Relaxed structures: amorphous SiO2/HfO2 with an oxide layer of 75% Ge and 25% Hg

Each slab has the added oxide between SiO2 below and HfO2 above. Learned potentials melted, quenched and relaxed it. DFT then relaxed only its middle, for up to 12 steps.

A slab (Ge6Hf24Hg2O110Si24), relaxed in r2SCAN:
166
Lattice="10.5 0 0 0 10.5 0 0 0 29" pbc="T T F"
O 0.84 8.941 5.132
O 9.098 7.178 5.374
O 3.725 9.862 5.395
O 5.346 7.885 5.451
O 8.989 4.465 5.636
O 6.382 10.398 5.586
O 1.665 0.791 5.699
O 8.192 1.866 5.792
O 4.191 5.452 5.827
Si 2.143 9.735 5.836
O 2.261 3.598 5.863
O 6.791 5.821 5.852
Si 9.937 8.491 5.911
Si 5.168 9.394 6.019
O 8.937 9.77 6
Si 8.383 5.905 6.121
Si 5.375 6.476 6.25
Si 7.77 0.373 6.3
Si 1.586 2.216 6.461
Si 9.028 3.075 6.488
O 0.037 2.566 6.667
Si 2.922 4.879 6.655
O 1.899 6.135 6.894
O 2.336 8.826 7.197
O 10.449 7.977 7.365
O 5.347 9.317 7.647
O 8.534 5.994 7.746
Si 1.474 7.513 7.674
O 2.355 1.893 7.847
O 5.153 6.781 7.847
O 7.542 0.557 7.895
O 8.458 3.424 7.986
O 3.437 4.273 8.086
Si 5.214 8.133 8.762
Si 2.932 2.97 8.901
Si 8.52 4.809 8.856
O 1.453 6.972 9.203
Si 7.634 10.05 9.23
O 6.793 8.679 9.289
O 9.25 9.745 9.36
O 3.94 8.768 9.637
O 9.853 5.227 9.697
O 1.652 3.398 9.796
O 4.142 2.503 9.869
O 7.289 4.808 9.879
O 1.422 9.583 10.116
O 5.416 6.756 10.24
Si 0.348 6.392 10.251
Si 10.347 9.317 10.463
O 7.212 0.391 10.674
O 10.132 7.731 10.843
Si 2.867 9.139 10.756
Si 6.284 5.61 10.855
Si 4.368 3.11 11.34
Si 1.524 3.96 11.29
O 1.131 5.515 11.383
O 5.403 4.328 11.545
O 2.532 7.848 11.707
O 10.014 10.347 11.686
O 3.382 10.346 11.755
O 3.009 3.775 11.947
O 6.838 8.443 11.948
O 0.541 2.964 12.084
Ge 6.926 10.125 12.212
O 7.049 5.977 12.294
O 4.838 1.988 12.368
Si 4.148 0.619 12.969
Si 6.445 7.296 13.002
O 4.834 6.926 13.123
Ge 3.109 7.266 13.215
O 5.549 10.33 13.311
Ge 9.882 10.408 13.385
O 8.123 10.234 13.606
Si 0.205 2.959 13.652
O 9.495 4.06 13.76
Hg 4.583 4.665 13.87
O 2.389 5.861 13.941
O 0.313 9.092 13.981
O 10.301 1.444 14.129
O 3.232 1.071 14.201
O 3.078 8.576 14.368
O 1.545 3.292 14.544
O 6.904 7.695 14.483
Ge 1.57 8.864 15.184
Ge 8.896 4.523 15.341
O 7.469 3.516 15.608
Hf 7.191 9.333 15.588
O 7.004 0.866 15.841
Hf 1.784 5.061 15.777
Hf 2.323 1.653 15.923
O 4.026 5.082 15.903
O 8.858 6.118 15.94
O 1.183 7.304 15.942
O 5.134 9.361 16.131
O 10.324 3.932 16.172
O 9.006 8.847 16.239
O 1.786 10.253 16.161
Si 7.438 2.205 16.571
O 4.058 1.691 16.906
O 2.351 3.536 16.974
Hg 4.566 7.465 17.041
Hf 9.93 7.38 17.131
Hf 4.577 3.83 17.529
O 8.698 2.12 17.576
O 0.71 1.585 17.673
O 0.819 5.532 17.747
O 6.911 9.336 17.723
Hf 5.235 0.169 17.752
O 6.257 2.357 17.758
O 6.09 5.243 17.772
O 0.532 9.007 18.108
Hf 10.498 3.522 18.159
O 3.101 7.151 18.453
Ge 0.105 0.184 18.563
O 3.856 9.817 18.744
O 8.706 7.211 18.768
O 8.802 4.081 19.096
O 3.788 4.437 19.112
O 9.009 0.179 19.31
Hf 7.289 5.53 19.313
Hf 2.154 5.541 19.433
Hf 2.245 8.859 19.434
Hf 7.713 8.892 19.436
Hf 7.583 2.144 19.457
O 6.409 0.417 19.712
O 1.013 3.885 19.833
O 1.222 0.121 19.915
O 6.43 7.342 19.912
O 6.434 3.722 19.962
O 1.146 7.239 20.014
O 7.571 2.035 21.55
O 7.574 5.521 21.55
O 7.569 9.023 21.549
O 2.322 2.024 21.558
O 2.324 5.53 21.557
O 2.321 9.027 21.558
O 5.045 2.029 21.744
O 10.297 2.029 21.744
O 5.048 5.527 21.742
O 10.3 5.529 21.749
O 5.043 9.029 21.745
O 10.294 9.029 21.744
Hf 0.914 0.278 22.04
Hf 6.16 0.278 22.033
Hf 0.917 3.778 22.04
Hf 6.168 3.778 22.035
Hf 0.916 7.279 22.042
Hf 6.163 7.278 22.032
Hf 3.582 2.026 23.14
Hf 8.829 2.028 23.134
Hf 3.584 5.526 23.138
Hf 8.829 5.525 23.136
Hf 3.579 9.026 23.141
Hf 8.827 9.026 23.133
O 2.288 0.277 23.512
O 7.537 0.279 23.498
O 2.293 3.779 23.51
O 7.54 3.78 23.511
O 2.291 7.279 23.514
O 7.539 7.275 23.502
O 4.73 0.278 23.565
O 9.977 0.278 23.562
O 4.735 3.777 23.563
O 9.982 3.776 23.564
O 4.733 7.276 23.561
O 9.979 7.279 23.565

A slab (Ge6Hf24Hg2O110Si24), relaxed in r2SCAN:
166
Lattice="10.5 0 0 0 10.5 0 0 0 29" pbc="T T F"
O 9.739 0.756 5.107
O 1.187 9.284 5.237
O 9.006 8.667 5.435
O 8.738 3.546 5.534
O 8.251 6.157 5.519
Si 10.173 9.781 5.693
O 3.973 8.956 5.836
O 2.245 6.961 5.894
O 6.047 0.08 5.952
Si 9.345 2.083 6.018
O 5.645 2.652 6.044
O 3.972 4.904 6.043
O 6.487 8.022 6.105
Si 2.411 8.58 6.109
Si 8.047 7.609 6.232
Si 8.325 4.835 6.456
Si 5.438 9.182 6.512
O 3.032 2.526 6.562
O 0.265 2.458 6.684
Si 4.377 3.445 6.675
Si 6.451 1.424 6.756
Si 2.793 5.747 6.822
O 8.058 1.578 6.878
Si 1.647 2.975 7.316
O 1.712 4.614 7.294
O 6.914 4.845 7.302
O 10.213 9.863 7.314
O 9.506 5.06 7.568
O 2.159 9.079 7.645
O 8.411 7.379 7.841
O 3.34 6.514 8.135
O 4.755 3.789 8.236
O 0.404 7.352 8.238
O 5.422 9.258 8.155
O 5.941 1.275 8.289
Si 0.667 8.96 8.258
Si 9.608 6.411 8.467
O 1.731 2.239 8.745
Si 6.05 4.673 8.684
Si 5.889 10.432 9.188
O 5.468 5.997 9.434
Si 3.885 6.436 9.638
O 9.874 3.097 9.738
O 7.156 3.893 9.664
O 0.33 9.341 9.742
O 7.357 10.122 9.855
O 9.377 6.197 10.044
Si 0.844 2.451 10.104
O 3.475 7.878 10.293
O 4.89 0.234 10.437
Si 8.42 3.29 10.511
O 3.095 5.318 10.485
O 0.621 1.102 10.914
O 8.049 1.838 11.129
O 1.74 3.251 11.164
Si 0.348 10.064 11.152
Si 7.903 0.227 11.281
Si 2.147 4.713 11.644
Si 9.686 5.699 11.569
O 8.779 4.34 11.718
O 0.756 5.518 11.743
Si 2.985 8.445 11.744
O 9.309 10.008 11.744
O 1.666 9.411 11.866
Si 5.077 10.49 12.041
O 5.235 5.943 12.208
O 6.683 10.443 12.341
O 4.335 9.096 12.372
Hg 7.039 6.62 12.722
O 9.207 6.767 12.701
O 2.646 7.218 12.716
O 4.252 1.054 12.944
O 2.938 4.668 13.079
Ge 3.91 6.129 13.29
O 7.766 7.786 14.442
Ge 3.568 0.938 14.548
O 0.682 7.92 14.533
O 2.005 1.749 14.686
O 4.278 7.176 14.686
Ge 9.52 7.322 14.704
O 3.213 9.899 15.299
O 4.685 1.987 15.393
O 4.848 4.668 15.448
O 9.539 5.749 15.438
Hf 2.223 8.186 15.646
O 0.045 3.33 16.029
O 6.379 9.712 16.141
Ge 1.462 2.437 16.198
Ge 4.677 6.282 16.227
Ge 7.366 8.285 16.174
O 9.216 8.435 16.165
Si 4.488 3.308 16.261
O 2.874 6.45 16.515
O 6.374 6.695 16.53
O 2.895 3.478 16.767
Hf 9.814 4.904 17.211
O 1.522 8.92 17.421
Hg 9.81 10.129 17.514
O 1.449 1.256 17.562
O 5.353 3.341 17.635
O 0.743 6.316 17.826
O 4.546 0.876 17.909
O 4.422 8.747 17.938
O 8.043 0.75 18.013
O 8.231 3.655 17.99
O 7.569 8.553 17.998
O 4.599 5.792 18.071
O 8.366 6.077 18.087
Hf 2.438 5.216 18.243
Hf 6.266 10.184 18.162
Hf 6.629 5.061 18.312
Hf 2.956 10.213 18.277
O 0.778 3.953 18.477
Hf 8.017 2.233 19.381
Hf 4.659 2.356 19.438
Hf 1.248 2.34 19.511
Hf 4.631 7.559 19.529
Hf 0.906 7.677 19.459
O 2.714 6.585 19.65
Hf 8.254 7.511 19.565
O 6.276 1.225 19.73
O 6.41 6.5 19.734
O 9.863 9.056 19.747
O 2.903 1.198 19.754
O 9.901 1.803 19.776
O 2.988 3.798 19.776
O 6.35 3.808 19.915
O 2.74 9.091 19.922
O 6.137 9.087 19.951
O 9.942 6.513 20.077
O 1.072 2.746 21.572
O 4.596 2.747 21.575
O 8.085 2.744 21.578
O 1.087 7.997 21.57
O 4.606 7.998 21.568
O 8.096 7.995 21.573
O 1.087 0.024 21.763
O 4.592 0.026 21.761
O 8.09 0.026 21.77
O 1.089 5.272 21.77
O 4.594 5.273 21.771
O 8.09 5.275 21.776
Hf 2.841 9.415 22.048
Hf 2.839 4.166 22.055
Hf 6.342 4.16 22.064
Hf 9.836 4.16 22.061
Hf 6.343 9.411 22.052
Hf 9.838 9.41 22.054
Hf 1.083 1.498 23.155
Hf 4.588 1.496 23.156
Hf 8.086 1.497 23.163
Hf 1.093 6.749 23.156
Hf 4.597 6.751 23.156
Hf 8.095 6.751 23.163
O 2.831 2.796 23.522
O 6.336 2.794 23.541
O 9.83 2.794 23.539
O 2.847 8.049 23.519
O 6.347 8.048 23.531
O 9.843 8.047 23.533
O 2.837 0.356 23.573
O 6.334 0.351 23.579
O 9.839 0.351 23.581
O 2.843 5.609 23.579
O 6.342 5.606 23.587
O 9.845 5.604 23.585

A slab (Ge6Hf24Hg2O110Si24), relaxed in r2SCAN:
166
Lattice="10.5 0 0 0 10.5 0 0 0 29" pbc="T T F"
O 8.508 2.124 5.408
O 8 7.351 5.418
O 0.157 7.94 5.375
O 2.84 7.321 5.458
O 0.565 1.267 5.562
O 5.884 2.443 5.647
O 5.411 6.386 5.623
O 2.162 9.77 5.572
O 3.276 1.653 5.778
O 7.429 4.682 5.776
O 9.048 9.944 5.773
Si 9.534 1 6.041
Si 1.643 8.293 5.955
Si 9.2 8.319 6.024
Si 7.337 3.072 6.081
Si 6.974 6.236 6.094
Si 1.981 0.748 6.187
Si 3.934 6.487 6.317
O 3.195 5.057 6.542
Si 4.66 1.943 6.597
O 4.979 0.571 7.413
O 9.583 1.3 7.644
O 9.196 7.953 7.627
O 1.437 8.235 7.552
O 7.467 2.858 7.689
O 4.41 3.12 7.686
O 7.012 6.582 7.696
O 1.915 0.639 7.833
Si 3.121 4.091 7.83
O 4.149 7.168 7.759
O 1.792 3.168 7.962
O 7.395 0.229 8.259
Si 8.22 1.629 8.447
Si 5.835 0.018 8.666
Si 8.152 7.243 8.656
Si 1.863 1.843 8.925
O 5.401 9.041 9.094
O 3.182 4.939 9.196
O 8.92 5.911 9.242
Si 4.439 7.749 9.201
Si 1.481 8.058 9.171
O 0.873 6.637 9.647
O 2.995 8.2 9.747
O 3.233 1.936 9.757
O 5.672 1.101 9.888
O 7.764 8.117 9.945
O 8.505 1.847 10.01
O 0.677 1.996 10.016
O 5.039 6.514 10.065
O 0.691 9.146 10.104
Si 4.24 5.147 10.398
Si 10.073 5.989 10.366
Si 4.643 2.154 10.515
O 5.039 3.734 10.505
O 0.064 4.521 10.868
Si 0.429 3.019 11.242
O 2.393 0.099 11.438
Si 7.965 7.672 11.528
Si 8.203 2.256 11.562
O 7.625 3.686 11.616
O 9.447 6.911 11.573
Si 1.129 9.577 11.608
O 3.448 5.441 11.794
O 1.951 3.038 11.985
O 6.762 6.754 12.006
O 4.415 1.738 12.087
O 9.829 2.359 12.277
O 7.458 1.071 12.382
O 7.903 9.002 12.43
O 10.463 10.312 12.403
Ge 2.783 1.389 12.519
O 1.734 8.382 12.582
Ge 2.81 4.38 12.992
Hg 6.851 5.143 13.137
Si 7.447 10.251 13.338
O 1.388 4.955 13.732
O 1.909 1.282 13.97
O 3.94 3.586 13.951
O 5.942 10.064 14.033
Hf 10.393 0.831 14.117
Ge 1.873 8.484 14.312
O 8.576 0.005 14.465
O 6.835 3.622 14.495
O 3.544 8.391 14.881
O 0.947 7.146 14.962
O 0.784 9.697 15.041
Si 0.836 5.521 15.149
O 9.829 5.017 15.274
O 6.327 7.666 15.269
Ge 5.219 9.039 15.26
Hf 5.08 3.428 15.654
O 9.867 2.088 15.757
Hf 8.401 3.709 15.79
O 4.607 5.542 15.762
O 3.984 1.89 16.137
Hg 9.797 8.683 16.177
O 1.797 5.215 16.425
Ge 6.061 6.391 16.432
O 6.809 2.388 16.577
O 7.367 5.301 16.671
O 5.043 9.44 16.93
Hf 3.103 6.566 17.151
O 1.929 8.09 17.44
O 8.372 8.289 17.49
O 8.864 3.46 17.72
O 4.875 3.741 17.714
Hf 10.236 1.895 17.841
O 1.595 2.721 17.799
O 5.106 6.791 17.897
Hf 3.555 1.961 18.042
Ge 6.874 1.924 18.263
O 0.156 10.496 18.27
O 8.3 0.897 18.462
O 3.042 0.163 18.727
O 5.432 1.016 18.699
O 3.047 5.626 18.885
Hf 1.627 9.221 19.044
Hf 4.97 9.476 18.954
O 10.402 5.517 19.052
Hf 8.699 9.422 19.054
Hf 1.462 4.304 19.18
Hf 8.582 4.753 19.25
Hf 5.1 4.944 19.27
O 6.894 3.165 19.542
O 6.901 5.743 19.471
O 6.8 8.835 19.562
O 10.345 2.95 19.666
O 3.35 3.199 19.699
O 3.443 8.323 19.655
O 10.334 8.39 19.685
O 1.595 4.313 21.277
O 5.092 4.32 21.275
O 8.594 4.314 21.272
O 1.596 9.561 21.276
O 5.093 9.569 21.273
O 8.59 9.565 21.273
O 1.593 1.784 21.469
O 5.092 1.792 21.467
O 8.594 1.787 21.469
O 1.593 7.034 21.47
O 5.093 7.042 21.474
O 8.593 7.037 21.464
Hf 3.342 2.904 21.758
Hf 6.843 2.905 21.756
Hf 10.344 2.901 21.759
Hf 3.341 8.153 21.76
Hf 6.844 8.155 21.756
Hf 10.344 8.15 21.756
Hf 1.592 0.315 22.86
Hf 5.092 0.319 22.857
Hf 8.591 0.316 22.858
Hf 1.592 5.564 22.862
Hf 5.092 5.568 22.861
Hf 8.592 5.567 22.856
O 3.344 4.272 23.233
O 6.843 4.273 23.23
O 10.343 4.271 23.23
O 3.344 9.522 23.234
O 6.843 9.523 23.232
O 10.341 9.521 23.227
O 3.342 1.464 23.285
O 6.842 1.466 23.282
O 10.343 1.462 23.288
O 3.341 6.714 23.288
O 6.846 6.715 23.284
O 10.34 6.713 23.285

A slab (Ge6Hf24Hg2O110Si24), relaxed in r2SCAN:
166
Lattice="10.5 0 0 0 10.5 0 0 0 30" pbc="T T F"
O 2.934 7.616 5.457
O 2.021 5.082 5.61
O 2.283 10.496 5.825
O 10.009 3.853 5.976
O 4.697 5.555 6.015
Si 3.159 6.142 6.14
O 1.854 2.555 6.23
O 7.084 4.106 6.231
Si 2.674 8.983 6.338
Si 1.091 3.98 6.409
O 6.705 0.15 6.589
Si 2.622 1.268 6.809
O 4.266 1.364 6.796
Si 8.585 3.684 6.822
O 9.384 10.019 6.785
Si 6.032 5.204 6.905
O 4.204 9.258 6.916
Si 5.177 0.056 7.195
O 8.49 2.088 7.166
O 6.965 6.523 7.158
O 1.292 8.655 7.17
Si 8.154 0.487 7.316
O 9.471 7.399 7.388
Si 10.236 8.835 7.581
O 2.877 6.383 7.728
O 1.141 4.42 7.975
O 8.774 4.814 8.002
Si 8.352 6.4 8.021
O 2.164 1.002 8.368
O 5.543 4.683 8.378
Si 2.068 5.465 8.791
O 5.476 10.496 8.758
O 8.065 0.122 8.895
O 10.206 9.215 9.162
O 7.955 6.778 9.521
O 3.269 4.59 9.572
Si 4.897 4.737 9.864
O 1.294 6.341 9.936
Si 2.321 1.093 9.957
Si 9.022 9.951 9.989
Si 5.091 0.344 10.264
O 3.868 1.413 10.295
O 2.024 10.119 10.548
O 1.275 2.123 10.634
O 5.857 3.714 10.683
O 9.504 0.712 10.799
O 4.944 6.127 10.766
Si 8.285 7.256 11.02
O 8.339 8.879 10.991
O 4.72 9.448 11.012
O 6.248 0.999 11.206
Hg 7.819 3.369 11.191
Si 0.748 6.717 11.443
O 9.644 6.524 11.454
Si 0.033 1.642 11.603
O 0.934 8.263 11.913
O 9.671 2.951 12.002
O 7.157 6.758 12.043
Si 1.614 9.724 12.066
Si 5.591 6.421 12.223
O 1.385 5.702 12.527
O 0.734 0.5 12.614
Si 4.484 9.228 12.604
Si 5.956 1.254 12.799
O 4.865 7.691 12.944
O 4.888 2.474 12.979
O 2.938 9.521 12.986
O 5.483 5.136 13.223
O 7.394 1.709 13.374
O 5.379 10.349 13.393
Si 4.684 3.862 13.79
O 3.101 4.266 13.986
Ge 1.715 5.379 14.213
O 9.9 1.937 14.729
Ge 8.16 2.029 14.915
O 0.589 4.313 15.078
O 1.748 6.864 15.081
O 5.033 3.4 15.335
O 7.376 7.649 15.326
O 2.089 2.192 15.426
O 7.81 3.626 15.474
Si 0.518 2.759 15.573
O 7.455 0.716 15.844
Ge 3.425 3.287 16.102
O 1.319 9.811 16.075
Hg 9.091 7.779 16.398
O 4.284 7.395 16.477
Ge 6.038 7.643 16.474
Hf 2.166 8.06 16.649
O 3.228 4.904 16.667
O 0.329 2.317 17.135
O 6.15 5.944 17.091
Hf 2.025 0.663 17.273
O 3.627 2.053 17.328
Hf 7.212 4.202 17.269
O 6.312 9.159 17.396
O 3.323 9.57 17.433
Ge 7.242 0.579 17.574
O 0.202 7.952 17.66
O 7.938 2.352 18.018
O 8.692 5.142 18.054
Hf 4.296 5.735 18.197
O 5.683 0.881 18.316
O 8.715 10.428 18.289
O 5.587 3.994 18.548
O 2.67 7.078 18.535
O 0.623 0.502 18.895
Hf 4.784 9.433 18.896
Hf 9.721 2.08 19.046
O 3.095 3.966 19.022
O 5.475 7.41 19.223
O 3.3 0.52 19.349
Hf 4.499 2.375 19.257
O 0.053 3.982 19.312
Hf 9.818 9.07 19.314
O 8.794 7.262 19.527
Ge 9.543 5.512 19.568
O 6.367 9.791 20.14
O 1.063 9.023 20.359
Hf 1.844 4.05 20.506
Hf 2.31 7.407 20.496
Hf 7 7.851 20.632
Hf 1.759 0.532 20.705
O 8.678 1.625 20.712
O 0.58 5.962 20.668
O 3.393 5.685 20.778
O 3.848 8.799 20.809
O 0.685 2.235 20.93
O 5.846 2.231 20.947
O 3.169 2.344 20.895
O 8.611 4.912 20.976
O 8.733 9.445 20.975
Hf 7.088 0.56 21.637
O 6.071 6.22 21.761
Hf 6.962 4.119 21.969
O 8.426 7.351 22.198
O 2.886 0.237 22.387
O 6.414 8.928 22.388
O 0.397 0.212 22.51
O 2.522 4.092 22.512
O 2.74 7.352 22.527
Hf 4.098 2.1 22.649
Hf 9.704 1.957 22.801
O 5.146 3.919 22.802
Hf 4.041 5.713 22.826
Hf 9.737 5.78 22.767
O 0.283 7.57 22.765
Hf 4.329 9.137 22.835
O 7.824 2.709 22.909
O 10.392 3.876 23.006
O 5.325 0.561 23.073
O 8.397 0.373 23.17
Hf 9.4 9.08 23.172
O 7.828 5.293 23.546
Hf 6.954 7.157 23.625
O 4.959 7.303 23.887
Hf 1.705 0.31 24.1
Hf 1.529 3.925 24.206
Hf 1.643 7.463 24.225
O 2.917 2.142 24.312
O 0.413 1.96 24.494
O 2.91 5.567 24.535
O 0.433 5.751 24.547
O 2.998 9.188 24.465
O 8.23 8.283 24.577
O 0.471 9.22 24.65

A slab (Ge6Hf24Hg2O110Si24), relaxed in r2SCAN:
166
Lattice="10.5 0 0 0 10.5 0 0 0 29" pbc="T T F"
O 0.076 7.246 5.12
O 2.615 6.814 5.296
O 7.717 6.801 5.649
O 3.907 4.44 5.701
O 5.443 2.107 5.787
O 6.523 4.466 5.838
O 1.752 9.341 5.762
O 3.986 0.092 5.947
O 5.176 6.732 5.939
Si 1.427 7.761 5.872
Si 9.23 7.217 6.049
Si 3.738 6.014 6.129
O 6.92 10.473 6.132
O 9.103 8.836 6.235
Si 5.208 3.607 6.264
Si 6.545 5.991 6.405
Si 5.449 0.635 6.466
Si 2.524 10.424 6.694
O 1.488 1.186 6.92
Si 8.323 10.082 6.903
O 9.348 0.839 7.105
O 10.342 3.313 7.134
O 9.539 5.99 7.094
O 1.266 7.563 7.489
Si 0.108 1.765 7.614
O 3.376 6.123 7.714
O 5.057 3.62 7.88
Si 10.142 4.735 7.914
O 5.37 0.556 8.086
O 6.45 5.825 8.056
O 2.964 9.984 8.213
O 7.96 9.428 8.329
O 1.083 5.178 8.525
Si 2.001 6.512 8.485
Si 5.653 4.68 8.943
Si 4.172 0.146 9.091
O 0.242 1.756 9.229
O 9.174 4.623 9.231
O 3.558 1.48 9.783
O 7.251 2.622 9.782
O 4.545 5.264 9.92
O 2.162 7.13 9.94
Si 7.818 9.312 9.928
O 6.545 3.849 10.084
O 6.616 8.292 10.29
O 4.598 9.811 10.358
O 7.408 0.238 10.555
O 9.108 8.745 10.736
Si 0.252 2.21 10.795
Si 9.603 4.842 10.789
O 0.313 3.808 11.033
Si 7.715 1.711 11.118
O 10.072 6.357 11.116
Si 5.343 8.68 11.203
Si 3.223 1.861 11.312
O 4.326 7.481 11.279
O 9.32 1.735 11.424
Si 2.794 7.038 11.423
O 1.616 1.687 11.508
O 3.954 3.28 11.528
Si 4.36 4.826 11.476
O 8.377 4.496 11.82
Si 9.275 7.576 11.852
O 3 5.532 11.983
O 5.769 5.221 12.181
O 7.823 6.963 12.3
O 4.015 1.035 12.491
O 6.829 1.998 12.451
O 1.963 7.908 12.459
Si 7.306 5.459 12.579
O 5.663 9.084 12.743
O 9.999 8.103 13.204
Ge 5.309 1.863 13.328
O 0.656 5.665 13.895
Ge 1.002 7.411 13.854
O 4.936 3.464 13.984
O 7.338 5.211 14.214
O 4.567 6.965 14.197
Si 5.473 8.307 14.17
O 5.584 1.008 14.837
O 6.923 8.044 14.799
Ge 6.02 4.326 15.043
O 2.677 0.911 15.184
O 1.973 7.789 15.228
O 4.545 9.15 15.256
O 0.826 3.031 15.356
Ge 0.698 4.805 15.42
Ge 4.211 0.306 15.716
Hg 8.158 1.749 15.857
Hg 9.376 10.012 15.863
Hf 3.602 6.833 15.972
O 9.684 7.952 15.989
O 9.579 5.085 16.113
Hf 8.045 7.01 16.05
O 2.236 5.211 16.233
O 5.304 5.429 16.176
Ge 1.763 1.896 16.346
O 6.746 3.351 16.289
O 0.85 0.853 17.405
O 3 2.669 17.354
O 4.344 0.296 17.472
O 4.349 7.856 17.536
O 7.252 8.153 17.549
O 7.646 5.762 17.743
O 7.187 0.36 17.846
Hf 5.958 4.453 18.122
O 0.594 5.812 18.13
Hf 9.368 4.613 18.161
O 4 5.287 18.233
Hf 5.797 9.421 18.172
O 0.296 3.245 18.38
Hf 2.154 4.395 18.397
O 7.905 3.301 18.656
O 5.454 2.762 19.042
Hf 3.838 1.551 19.295
O 2.315 8.099 19.32
Hf 0.647 1.486 19.378
Hf 7.357 1.536 19.392
Hf 3.964 6.99 19.437
Hf 7.62 7.115 19.442
O 9.331 8.144 19.434
Hf 0.586 7.211 19.541
O 5.78 8.153 19.724
O 9.276 0.829 19.828
O 2.372 2.886 19.765
O 5.984 5.578 19.819
O 2.262 0.345 19.88
O 5.609 0.314 19.87
O 9.181 5.597 19.916
O 2.27 5.655 20
O 0.522 6.803 21.545
O 4.005 6.803 21.546
O 7.515 6.797 21.543
O 0.519 1.555 21.564
O 4.01 1.555 21.564
O 7.516 1.551 21.561
O 7.517 4.268 21.747
O 0.52 9.527 21.747
O 4.015 9.528 21.747
O 7.517 9.523 21.74
O 0.517 4.273 21.757
O 4.017 4.274 21.757
Hf 2.267 0.146 22.044
Hf 5.768 0.141 22.039
Hf 9.269 0.14 22.04
Hf 2.267 5.391 22.035
Hf 5.768 5.385 22.031
Hf 9.267 5.384 22.031
Hf 7.517 2.801 23.147
Hf 7.517 8.049 23.126
Hf 0.519 8.05 23.131
Hf 4.015 8.052 23.132
Hf 0.517 2.804 23.151
Hf 4.017 2.804 23.15
O 2.266 1.508 23.526
O 5.767 1.505 23.517
O 9.267 1.503 23.519
O 2.266 6.758 23.51
O 5.765 6.756 23.497
O 9.268 6.753 23.499
O 9.264 3.949 23.568
O 2.267 3.953 23.57
O 5.77 3.95 23.569
O 2.267 9.2 23.563
O 5.769 9.196 23.558
O 9.266 9.194 23.556
